Relaxed surfaces of La8Sc7LuSbAsBr2Se12S8 (P1)

Miller indices refer to the conventional cell with roughly a = 10.3 Å, b = 9.7 Å, c = 10.3 Å, alpha = 90.0°, beta = 96.2°, gamma = 89.8°. A slab's termination, or an adsorbate's site, needn't be the most stable one. Unless it was free, the lattice is the bulk crystal's, which may come from another functional.

A (10-1) slab (2 As, 4 Br, 16 La, 2 Lu, 16 S, 2 Sb, 14 Sc and 24 Se atoms), relaxed in r2SCAN with the first 32 atoms held:
80
Lattice="9.675 0 0 -0.1251 13.7677 0 0 0 29.9858" pbc="T T F"
La 2.274 3.772 12.275
La 2.176 10.646 12.254
Sc 9.667 0.188 12.91
S 7.074 6.445 12.926
S 7.083 13.243 12.868
Lu 4.733 0.278 13.094
Sc 4.637 7.178 13.133
Sc 9.549 7.172 13.07
S 2.274 1.14 13.415
S 2.239 8.023 13.477
La 7.114 3.754 13.829
La 7.003 10.589 13.846
Se 0.388 4.938 14.51
Se 4.122 4.911 14.5
Se 4.044 11.742 14.51
Se 0.341 11.801 14.489
Se 5.332 1.501 15.53
Br 8.938 1.504 15.475
Se 5.259 8.354 15.529
Br 8.882 8.358 15.52
La 2.455 0.176 16.093
La 2.33 7.016 16.173
S 7.084 4.51 16.614
S 7.026 11.402 16.604
Sc 4.666 3.684 16.908
Sc 4.614 10.567 16.918
Sc 9.471 10.684 16.927
Sc 9.525 3.868 16.98
S 2.245 2.897 17.153
S 2.196 9.748 17.179
La 7.061 0.289 17.803
La 7.064 7.144 17.78
Br 9.24 1.395 7.792
Br 9.218 8.405 7.801
Se 5.151 8.302 7.95
Se 5.126 1.342 8.006
S 7.105 4.505 8.743
La 2.466 7.484 8.722
S 7.088 11.419 8.754
La 2.437 0.492 8.886
S 2.291 3.202 9.322
S 2.269 10.165 9.283
Sc 4.891 3.54 9.351
Sc 9.34 3.621 9.392
Sc 4.879 10.444 9.376
Sc 9.32 10.6 9.458
La 7.15 0.166 10.04
La 7.01 7.042 10.065
Sb 0.427 5.982 10.601
As 0.353 12.797 10.626
Se 4.171 5.89 10.683
Se 4.145 12.726 10.685
Se 8.952 2.452 11.646
Se 5.298 2.529 11.664
Se 5.184 9.352 11.679
Se 8.883 9.384 11.683
Se 4.16 5.897 18.278
As 0.392 5.994 18.262
Se 4.099 12.79 18.293
Sb 0.333 12.934 18.345
Se 5.18 2.444 19.192
Se 8.952 2.478 19.196
Se 5.16 9.34 19.205
Se 8.898 9.326 19.179
La 2.198 3.705 20.019
La 2.133 10.588 20.055
Sc -0.004 7.022 20.6
Sc 4.468 0.17 20.665
S 7.068 6.779 20.671
Lu 4.416 7.05 20.709
S 7.063 0.063 20.77
Sc 0.025 0.275 20.819
La 7.067 11.046 20.929
La 7.088 4.012 21.049
S 2.291 1.176 21.313
S 2.137 8.067 21.325
Se 4.297 11.712 21.916
Se 4.339 4.721 21.983
Se 0.114 4.807 21.954
Se 0.029 11.754 22.011

A (001) slab (1 As, 2 Br, 8 La, 1 Lu, 8 S, 1 Sb, 7 Sc and 12 Se atoms), relaxed in r2SCAN with the first 14 atoms held:
40
Lattice="9.675 0 0 -0.108 10.3262 0 0 0 25.7625" pbc="T T F"
La 2.291 8.815 11.735
La 2.456 3.556 11.946
Se 5.337 7.513 12.239
Se 8.981 7.482 12.281
Se 0.513 0.928 12.37
Se 4.247 0.904 12.383
La 7.131 9.956 12.791
La 7.19 4.834 12.93
S 7.209 2.202 14.1
As 0.531 4.448 14.13
Se 4.268 4.411 14.214
S 2.291 7.894 14.451
Sc 9.65 2.042 14.821
Sc 0.009 6.882 14.818
La 7.066 9.134 8.19
Sb 0.481 9.094 8.706
S 7.127 6.555 8.925
Se 4.263 9.105 9.05
S 2.399 2.112 9.383
Sc 0.127 1.283 9.875
Sc 9.497 6.651 9.884
S 7.243 0.885 10.01
Sc 4.706 1.402 9.973
Sc 4.79 6.509 9.965
Br 9.112 3.969 10.415
S 2.301 6.182 10.421
Se 5.253 3.991 10.57
Lu 4.747 7.08 14.993
Sc 4.879 1.899 15.217
S 7.23 6.409 15.223
Br 8.982 9.63 15.515
S 2.422 1.486 15.587
Se 5.298 9.683 15.583
La 2.361 4.282 16.732
La 2.404 9.177 16.81
La 7.539 4.719 17.396
Se 0.397 6.612 17.423
Se 9.482 2.677 17.454
Se 5.135 3.007 17.553
Se 4.07 6.746 17.56

A (10-2) slab (3 As, 6 Br, 24 La, 3 Lu, 24 S, 3 Sb, 21 Sc and 36 Se atoms), relaxed in r2SCAN with the first 60 atoms held:
120
Lattice="9.675 0 0 -0.233 22.0681 0 0 0 30.6012" pbc="T T F"
S 7.151 1.714 12.596
La 7.006 15.647 12.647
Se 5.151 20.551 12.645
Br 8.774 20.552 12.635
La 7.061 4.621 12.8
Se 0.28 16.994 12.874
Se 4.014 16.966 12.875
Sc -0.116 11.984 13.022
Sc 9.596 1.154 13.148
Sc 4.739 1.041 13.18
S 7.101 11.301 13.229
Lu 4.625 12.132 13.163
S 2.166 13.052 13.165
Se 5.208 7.241 13.455
Se 8.903 7.292 13.462
La 2.193 8.652 13.554
S 2.321 0.363 13.709
Sb 0.477 3.773 13.666
La 2.223 19.52 13.714
Se 4.195 3.657 13.756
Se 5.224 14.125 15.023
Br 8.83 14.109 14.971
S 6.976 17.322 14.997
La 7.02 9.151 15.068
Se 0.358 10.511 15.25
La 6.956 20.197 15.177
Se 4.061 10.463 15.291
Sc 9.567 5.677 15.524
S 7.091 4.946 15.642
Sc 4.654 5.705 15.582
S 2.256 6.616 15.611
Sc 4.558 16.65 15.559
Sc 9.417 16.848 15.563
Se 5.337 0.824 15.803
Se 8.981 0.777 15.826
La 2.291 2.212 15.959
La 2.347 13.077 16.011
S 2.137 15.997 16.061
Se 4.035 19.229 16.119
As 0.297 19.301 16.062
La 7.131 2.735 17.422
Se 5.276 7.638 17.421
Br 8.899 7.64 17.411
S 7.043 10.87 17.372
La 6.953 13.776 17.576
Se 0.405 4.081 17.65
Se 4.139 4.053 17.65
Sc -0.224 21.14 17.798
S 2.291 0.139 17.941
Sc 9.488 10.309 17.924
Lu 4.517 21.288 17.939
Sc 4.631 10.196 17.956
S 6.993 20.456 18.005
Se 5.1 16.396 18.231
Se 8.795 16.447 18.237
La 2.086 17.807 18.33
Sb 0.369 12.928 18.442
La 2.348 6.607 18.49
S 2.213 9.518 18.485
Se 4.088 12.812 18.532
S 6.98 14.792 7.613
Br 9.137 11.457 7.838
Se 5.012 11.495 8.052
La 6.938 17.595 8.186
Sc 4.779 14.06 8.545
Sc 9.224 14.15 8.521
Sb 0.373 16.775 8.629
S 2.181 13.68 8.699
Se 4.969 20.262 8.716
Se 8.848 20.364 8.787
Se 4.126 16.654 8.984
La 2.33 11.01 9.195
La 2.07 21.595 9.351
S 7.076 8.185 10.076
Br 9.095 5.035 10.228
La 7.029 10.973 10.308
Se 5.22 4.956 10.386
La 6.829 21.953 10.388
Se 4.248 1.416 10.521
Se 0.445 1.465 10.519
Sc 9.429 18.542 10.649
Sc 4.55 18.604 10.757
Sc 4.801 7.389 10.904
Sc 9.362 7.611 10.931
S 6.984 17.912 10.936
S 2.131 19.374 10.895
S 2.251 6.965 11.059
Se 8.857 13.72 11.075
Se 5.197 13.771 11.083
La 2.154 15.276 11.13
La 2.483 3.943 11.175
As 0.379 10.102 11.31
Se 4.133 10.059 11.393
La 6.952 18.31 19.61
Se 5.255 1.094 19.899
Br 9.002 1.113 19.855
S 7.106 4.175 19.953
La 7.075 7.077 20.008
Se 0.176 19.679 20.043
Se 4.045 19.582 20.079
Sc 4.53 3.54 20.173
Sc 0.002 3.791 20.201
Sc 4.338 14.698 20.316
Sc -0.057 14.814 20.384
Se 8.87 9.847 20.499
Se 5.194 9.855 20.536
S 6.956 14.639 20.501
S 2.175 15.899 20.53
La 2.403 0.01 20.619
As 0.308 6.249 20.82
Se 4.238 6.107 20.926
La 2.144 11.302 20.899
S 2.258 2.842 21.033
La 7.07 12.09 21.61
Sc 9.574 8.209 22.347
Se 4.288 13.018 22.281
Se 0.06 13.076 22.336
Lu 4.525 8.214 22.465
S 7.08 7.908 22.926
S 2.154 9.163 22.944

A (101) slab (2 As, 4 Br, 16 La, 2 Lu, 16 S, 2 Sb, 14 Sc and 24 Se atoms), relaxed in r2SCAN with the first 32 atoms held:
80
Lattice="9.675 0 0 -0.0908 15.311 0 0 0 28.417" pbc="T T F"
S 7.259 3.628 11.697
S 7.209 11.294 11.705
Sc -0.025 11.656 12.349
Sc 0.029 3.947 12.417
La 2.399 6.951 12.417
La 7.239 8.504 12.444
La 2.319 14.585 12.427
La 7.236 0.866 12.493
Sc 4.847 3.937 12.533
Sc 4.791 11.583 12.533
S 2.37 11.823 13.321
S 2.429 4.194 13.354
Se 5.445 6.316 13.662
Se 9.089 6.32 13.713
Se 5.333 13.994 13.712
Se 9.028 14.018 13.667
Se 5.492 2.535 14.739
Br 9.115 2.526 14.734
Br 9.063 10.137 14.704
Se 5.457 10.192 14.707
S 2.472 0.481 15.057
S 2.399 8.075 15.056
Sc 0.108 0.069 15.905
Sc 4.87 0.132 15.9
Lu 4.858 7.748 15.916
La 7.186 12.457 15.933
La 7.297 4.779 15.962
Sc 0.117 7.564 16.004
La 2.58 10.747 16.036
La 2.563 3.171 16.08
S 7.216 15.231 16.631
S 7.334 7.517 16.717
Br 9.273 10.303 7.703
Br 9.267 2.487 7.828
Se 5.202 2.71 7.79
Se 5.168 10.373 7.904
S 2.402 0.355 8.255
S 2.391 8.139 8.335
Lu 4.85 0.348 9.047
Sc 0.039 7.98 9.119
Sc 4.768 8.116 9.093
Sc 0.15 0.148 9.223
La 2.545 3.076 9.188
La 7.091 4.585 9.159
La 7.193 12.216 9.182
La 2.461 10.849 9.271
S 7.206 7.513 9.483
S 7.242 15.075 9.527
Sb 0.507 5.381 10.036
Se 4.312 5.424 10.232
As 0.461 13.005 10.161
Se 4.305 13.068 10.257
Se 0.504 9.202 11.336
Se 0.567 1.515 11.367
Se 4.289 1.53 11.376
Se 4.252 9.196 11.381
As 0.588 5.264 16.982
Se 4.404 5.316 17.039
Sb 0.562 12.945 16.967
Se 4.33 13.032 17.032
Se 0.58 1.526 18.107
Se 4.383 1.516 18.128
Se 0.561 9.162 18.129
Se 4.341 9.201 18.195
S 7.299 3.485 18.819
S 7.26 11.144 18.911
Sc 0.069 4.139 19.232
La 2.401 6.9 19.232
La 7.387 0.553 19.3
Sc 4.885 4.175 19.321
Sc 4.839 11.869 19.321
La 2.373 14.601 19.282
La 7.338 8.222 19.363
Sc 0.031 11.773 19.397
S 2.489 4.08 19.88
S 2.461 11.787 19.982
Se 5.203 6.424 20.502
Se 9.398 6.388 20.539
Se 5.18 14.122 20.507
Se 9.352 14.085 20.574

A (20-1) slab (3 As, 6 Br, 24 La, 3 Lu, 24 S, 3 Sb, 21 Sc and 36 Se atoms), relaxed in r2SCAN with the first 60 atoms held:
120
Lattice="9.675 0 0 -0.1422 21.9814 0 0 0 30.7031" pbc="T T F"
Se 5.32 0.142 12.119
Se 8.964 0.092 12.105
La 6.986 16.012 12.194
S 7.066 18.841 12.201
La 7.044 4.98 12.315
Se 4.178 3.625 12.412
Sb 0.46 3.772 12.42
Sc 9.525 19.495 12.489
S 2.228 7.651 12.615
Sc 4.649 8.474 12.66
S 7.067 9.35 12.671
Lu 4.591 19.515 12.692
Sc 9.508 8.621 12.791
Se 5.242 13.332 12.993
Br 8.865 13.339 12.986
La 2.274 1.094 13.142
La 2.313 11.853 13.131
Se 0.324 16.925 13.219
Se 4.026 16.862 13.218
S 2.132 20.211 13.294
Se 5.191 6.54 14.521
La 7.114 0.536 14.592
Se 8.886 6.574 14.558
S 7.074 3.374 14.683
La 7.047 11.413 14.682
Se 4.126 10.064 14.766
As 0.388 10.156 14.769
S 2.179 14.064 15.025
Sc 4.637 3.988 15.132
Sc 9.549 4.005 15.071
Sc 4.597 14.923 15.066
Sc 9.454 15.029 15.114
S 7.009 15.814 15.062
Se 5.19 19.813 15.402
Br 8.796 19.835 15.352
La 2.176 7.545 15.516
La 2.313 18.375 15.468
Se 0.388 1.408 15.642
Se 4.122 1.387 15.624
S 2.239 4.66 15.749
Se 5.195 13.048 16.913
Se 8.839 12.998 16.9
La 7.003 6.937 16.989
S 7.083 9.766 16.996
La 6.919 17.885 17.11
Se 4.053 16.531 17.207
Sb 0.335 16.677 17.215
Sc 9.542 10.419 17.284
S 2.103 20.557 17.41
S 7.084 0.275 17.466
Lu 4.608 10.439 17.487
Sc 4.524 21.379 17.454
Sc 9.383 21.527 17.586
Se 5.259 4.256 17.787
Br 8.882 4.263 17.781
La 2.33 2.777 17.926
La 2.149 13.999 17.936
Se 0.341 7.85 18.013
Se 4.044 7.787 18.013
S 2.149 11.135 18.088
S 2.22 17.157 7.7
S 7.001 18.269 7.74
Br 9.222 0.412 8.136
Sc 4.665 17.41 8.215
Sc 9.384 17.467 8.229
Se 5.124 0.254 8.3
La 2.262 21.21 8.83
S 7.05 12.336 9.555
La 7.012 20.401 9.746
Se 5.045 15.48 9.77
Se 8.986 15.47 9.773
La 7.024 9.573 10.036
Se 4.073 19.11 10.015
As 0.324 19.189 9.953
S 2.302 1.666 10.119
S 7.111 3.047 10.115
Sc 4.925 1.896 10.326
Sc 9.335 2.002 10.436
Br 8.999 6.917 10.425
Sc 9.375 12.901 10.384
Se 5.236 6.887 10.537
Sc 4.757 12.914 10.504
S 2.187 13.522 10.673
Se 0.26 10.426 10.765
Se 4.149 10.407 10.776
La 2.145 16.456 10.77
La 2.558 5.586 10.944
Se 5.072 19.418 19.162
Se 8.794 19.431 19.169
La 6.948 13.513 19.419
Se 4.179 1.008 19.515
As 0.391 1.086 19.546
La 7.098 2.459 19.595
S 2.183 5.12 19.664
S 6.922 16.437 19.717
S 7.04 6.611 19.773
Sc 4.355 16.798 19.817
Sc 4.616 5.818 19.902
Sc 9.513 16.808 19.937
Sc 9.478 6.009 20.053
Br 8.849 10.796 20.078
La 2.305 9.139 20.22
Se 5.17 10.807 20.171
Se 0.086 14.296 20.23
Se 4.116 14.316 20.226
La 2.056 20.35 20.404
S 2.123 17.539 20.68
La 6.894 8.774 21.433
La 6.968 20.38 21.413
Se 5.067 3.973 21.687
Se 9.01 3.961 21.652
Se 4.177 7.505 21.921
S 7.079 1.079 22.072
Sc 0.022 1.361 22.113
Lu 4.421 1.318 22.21
Sb 0.241 7.699 22.235
La 2.183 4.855 22.44
Se 4.219 20.651 22.573
Se -0.017 20.77 22.593
S 2.164 2.138 23.206
